Relaxed structures from a DFT study of the aqueous cleavage of the Ga-O bond of Ga(OH)2(H2O)-OSn(OH)3 (a cluster model of an oxide of In, Ga, Zn or Sn, such as IGZO or ITO) by acid hydrolysis with H3O⁺; 3 further explicit waters, hydrolysis

They can include metastable forms and fragments. Learned potentials proposed many of the starting structures.

The reactants' complex (1 Ga, 16 H, 11 O and 1 Sn atoms, charge +1, singlet), relaxed in B3LYP-D4 in a continuum of water:
29
pbc="F F F"
O 1.938 -0.95 -0.382
Sn 1.848 1.082 -0.34
O 3.845 1.412 -0.213
O 1.66 2.085 -2.054
O -0.251 0.777 -0.517
Ga -1.558 -0.256 0.522
O -2.946 -1.073 1.463
O -0.15 -1.674 1.018
O -2.926 1.209 -0.068
O 0.345 -2.059 -2.311
O -0.997 0.908 2.116
O -1.91 -1.271 -1.223
O 1.333 1.842 1.458
H 2.838 -1.293 -0.255
H 4.218 1.014 0.59
H 2.523 2.417 -2.351
H -2.726 -1.991 1.675
H 0.035 -1.719 1.97
H -3.708 1.263 0.509
H -2.561 2.109 -0.111
H 1.011 -1.663 -1.696
H -0.551 0.928 -1.426
H 0.516 -1.654 -3.175
H -1.031 0.444 2.967
H -0.068 1.287 2.012
H -2.483 -2.044 -1.096
H -1.07 -1.598 -1.682
H 2.096 1.987 2.04
H 0.73 -1.516 0.561

The products' complex (1 Ga, 16 H, 11 O and 1 Sn atoms, charge +1, singlet), relaxed in B3LYP-D4 in a continuum of water:
29
pbc="F F F"
O 1.434 1.855 0.175
Sn 2.136 -0.031 0.368
O 1.543 -0.115 2.312
O 4.111 -0.217 0.375
O 1.101 -1.721 -0.013
Ga -1.5 0.456 -1.556
O -0.09 0.631 -2.726
O -1.276 -1.347 -0.952
O -3.218 0.838 -1.998
O -1.157 0.246 2.298
O -2.615 -1.808 1.218
O -1.129 1.529 0.002
O 2.243 0.071 -1.825
H 1.777 2.294 -0.622
H 1.932 0.599 2.843
H 4.443 -0.374 1.276
H -0.106 1.456 -3.235
H -0.324 -1.523 -0.629
H -3.498 0.371 -2.8
H -0.176 0.094 2.393
H -1.436 0.731 3.09
H 0.936 -2.205 0.815
H -3.551 -1.554 1.176
H -1.871 -1.575 -0.16
H -2.173 -1.097 1.742
H -0.145 1.785 0.036
H -1.272 1.062 0.886
H 2.558 -0.742 -2.257
H 1.324 0.292 -2.232
